Relaxed structures from a DFT study of Hf on Si's site next to a vacancy of N in Si3N4 (P63/m); on the N site with 3 Si at 1.73 Å

They can include metastable forms, forms that only their symmetry keeps from distorting, and reference structures, such as a clean host or a free molecule. Many lattices were held, and may come from another functional. Learned potentials proposed many of the starting structures, and made any amorphous part.

A supercell with the defect (1 Hf, 95 N and 71 Si atoms, charge +1), relaxed in r2SCAN:
167
Lattice="0 -13.173 0 11.4082 -6.5865 0 -3.8027 6.5865 11.6245" pbc="T T T"
N 8.615 -15.336 0.727
Si 5.414 -14.596 0.729
Si 10.027 -14.324 0.728
Si 2.481 -14.201 0.723
N 5.21 -12.904 0.731
N 1.38 -11.183 0.721
N 8.964 -11.207 0.731
Si -0.215 -10.495 0.718
Si 7.394 -10.483 0.733
N -0.006 -8.782 0.725
N 7.625 -8.772 0.725
N 4.826 -8.734 0.728
Si 1.586 -8.108 0.727
Si 9.217 -8.096 0.722
Si 6.242 -7.729 0.726
N 1.39 -6.385 0.727
N 9.008 -6.375 0.72
N 5.249 -4.605 0.726
Hf 3.488 -3.623 0.726
N 1.196 -2.259 0.723
N 10.392 -17.59 2.166
Si 7.815 -15.843 2.175
N 6.215 -15.119 2.166
N 9.999 -13.377 2.181
N 2.4 -13.337 2.192
Si 5.183 -11.975 2.2
Si 9.796 -11.655 2.181
Si 2.217 -11.599 2.181
N 6.588 -10.976 2.189
N 3.806 -10.943 2.183
Si 4.018 -9.225 2.184
N 2.421 -8.55 2.186
N 10.086 -8.535 2.158
N 6.211 -6.791 2.186
Si 1.322 -5.481 2.216
Si 8.987 -5.429 2.173
Si 6.029 -5.073 2.189
N -0.022 -4.397 2.174
N 7.612 -4.38 2.194
Si 0.245 -2.698 2.186
N 2.688 -4.459 2.337
N 3.792 -2.221 3.507
N 8.606 -15.331 3.627
Si 5.387 -14.683 3.627
Si 10.023 -14.327 3.634
N 5.199 -12.962 3.63
N 1.375 -11.195 3.632
N 8.978 -11.205 3.637
Si -0.219 -10.509 3.619
Si 7.402 -10.488 3.641
N -0.016 -8.797 3.634
N 7.626 -8.776 3.624
N 4.826 -8.746 3.641
Si 1.576 -8.13 3.647
Si 9.221 -8.102 3.619
Si 6.239 -7.738 3.639
N 9.018 -6.382 3.619
N 5.178 -4.624 3.645
N 1.025 -2.174 3.636
Si 2.415 -1.152 3.627
N 1.355 -6.418 3.668
Si 3.58 -3.956 3.696
Si 5.186 -12.015 5.09
Si 2.22 -11.655 5.078
N 3.808 -10.975 5.081
N 6.587 -10.996 5.086
Si 4.014 -9.257 5.091
N 2.421 -8.57 5.096
N -1.409 -6.795 5.088
N 6.205 -6.794 5.094
Si 1.372 -5.446 5.105
Si 8.982 -5.438 5.074
Si -1.591 -5.071 5.086
Si 6.017 -5.072 5.099
N 0.002 -4.393 5.087
N 2.782 -4.429 5.141
N 7.605 -4.39 5.086
Si 0.212 -2.678 5.09
Si 7.807 -2.674 5.078
N -1.368 -1.972 5.077
N 6.213 -1.976 5.074
N 2.411 -0.212 5.075
N -1.023 2.166 5.064
N 8.616 -15.344 6.529
N 5.212 -12.971 6.536
N 1.379 -11.214 6.524
N 8.98 -11.211 6.538
Si -0.207 -10.513 6.504
Si 7.396 -10.504 6.54
N 4.812 -8.755 6.548
N 7.603 -8.789 6.537
Si 1.586 -8.113 6.548
Si 9.194 -8.113 6.528
Si -1.385 -7.746 6.536
Si 6.224 -7.744 6.545
N 9.005 -6.391 6.52
N 1.02 -2.173 6.538
N 3.804 -2.203 6.515
Si 5.394 -1.52 6.538
Si 2.424 -1.16 6.534
N -0.005 -8.793 6.561
N 1.404 -6.39 6.558
N 5.184 -4.617 6.552
Si 3.599 -3.922 6.57
N -1.021 2.156 7.935
Si 5.182 -12.021 7.989
N 3.803 -10.977 7.988
N 6.583 -11.005 7.987
Si 4.005 -9.26 7.998
N 2.408 -8.567 8.009
N -1.396 -6.798 7.993
N 6.194 -6.794 7.996
Si 1.382 -5.43 7.999
Si -1.587 -5.067 7.987
Si 6.018 -5.071 8.001
N 0.004 -4.389 7.995
N 2.784 -4.41 8.015
N 7.609 -4.392 7.997
Si 0.212 -2.67 7.991
Si 7.816 -2.678 7.981
N -1.378 -1.98 7.982
N 6.235 -1.97 7.988
N 2.41 -0.209 7.982
Si -2.431 1.139 7.972
Si 2.216 1.513 7.978
Si 7.385 -10.506 9.438
N 7.589 -8.796 9.444
Si -1.389 -7.738 9.443
Si 6.22 -7.74 9.447
N -2.429 -4.608 9.434
N 1.025 -2.16 9.44
N 3.824 -2.19 9.447
Si -2.227 -1.543 9.429
Si 5.419 -1.514 9.449
Si 2.437 -1.152 9.439
N -2.448 0.169 9.41
N 5.217 0.206 9.444
N 1.374 1.96 9.431
Si -0.224 2.629 9.379
N -2.779 4.413 9.434
N 4.803 -8.745 9.451
Si 1.583 -8.098 9.456
N 1.396 -6.377 9.458
N 5.177 -4.616 9.451
Si 3.601 -3.903 9.454
N -0.012 -8.808 9.568
N -1.115 2.127 10.739
Si 5.185 -12.015 10.892
N 3.809 -10.966 10.88
N 6.589 -11.003 10.894
Si 4.012 -9.257 10.903
N 2.411 -8.534 10.916
N -1.404 -6.75 10.878
N 6.196 -6.79 10.901
Si 1.38 -5.389 10.886
Si 5.994 -5.069 10.905
Si -1.587 -5.013 10.885
N 0.003 -4.357 10.894
N 2.786 -4.39 10.902
N 7.585 -4.397 10.909
Si 0.215 -2.638 10.897
N -1.382 -1.963 10.892
N 6.283 -1.948 10.91
N 2.409 -0.205 10.891
Si -2.481 1.105 10.862
Si 2.227 1.514 10.888
Si -3.558 3.889 10.885
